Relaxed structures: R-3m GeSb2Te4(0001) on P63/mmc MoS2(0001)

4 cells of GeSb2Te4(0001) on 7 of MoS2(0001), with [2-1-10] along [5-4-10]; the film is strained by −1.4% and −1.4% in the plane and +1.5% along its normal. The learned potential PET-MAD placed the film on the substrate, for up to three pairs of terminations. DFT then relaxed up to 6 Å on each side of the interface, with the rest of the substrate held and the rest of the film rigid, and the same atoms of each slab alone.

The strained slab of R-3m GeSb2Te4(0001) alone (8 Ge, 16 Sb and 32 Te atoms), relaxed in r2SCAN+rVV10:
56
Lattice="-1.5874 8.2483 0 -6.3495 -5.4989 0 0 0 38.4" pbc="T T F"
Te -5.703 -0.505 6.774
Te -2.529 2.244 6.773
Te -6.498 3.619 6.772
Te -3.322 6.368 6.773
Sb -4.102 -2.304 8.498
Sb -0.928 0.446 8.498
Sb -4.897 1.822 8.498
Sb -1.722 4.57 8.498
Te -6.497 -2.794 10.524
Te -3.323 -0.045 10.524
Te -7.292 1.33 10.524
Te -4.116 4.079 10.524
Ge -5.695 -0.483 12.224
Ge -2.52 2.266 12.224
Ge -6.489 3.641 12.224
Ge -3.314 6.391 12.224
Te -4.109 -2.315 13.933
Te -0.935 0.434 13.933
Te -4.903 1.809 13.933
Te -1.728 4.559 13.933
Sb -6.489 -2.772 15.968
Sb -3.314 -0.023 15.968
Sb -7.283 1.352 15.968
Sb -4.108 4.101 15.968
Te -5.697 -0.481 17.696
Te -2.522 2.268 17.696
Te -6.491 3.643 17.696
Te -3.316 6.392 17.696
Te -4.109 -2.313 20.705
Te -0.934 0.437 20.705
Te -4.903 1.811 20.705
Te -1.728 4.561 20.705
Sb -6.492 -2.772 22.434
Sb -3.317 -0.023 22.434
Sb -7.285 1.352 22.434
Sb -4.111 4.101 22.434
Te -5.697 -0.482 24.471
Te -2.523 2.267 24.471
Te -6.491 3.642 24.471
Te -3.317 6.392 24.471
Ge -4.108 -2.316 26.183
Ge -0.933 0.434 26.183
Ge -4.902 1.808 26.183
Ge -1.727 4.558 26.183
Te -6.492 -2.772 27.861
Te -3.317 -0.023 27.861
Te -7.286 1.352 27.861
Te -4.111 4.102 27.861
Sb -5.694 -0.477 29.898
Sb -2.519 2.272 29.898
Sb -6.488 3.647 29.898
Sb -3.313 6.397 29.898
Te -4.109 -2.314 31.622
Te -0.934 0.436 31.622
Te -4.903 1.81 31.622
Te -1.728 4.56 31.622
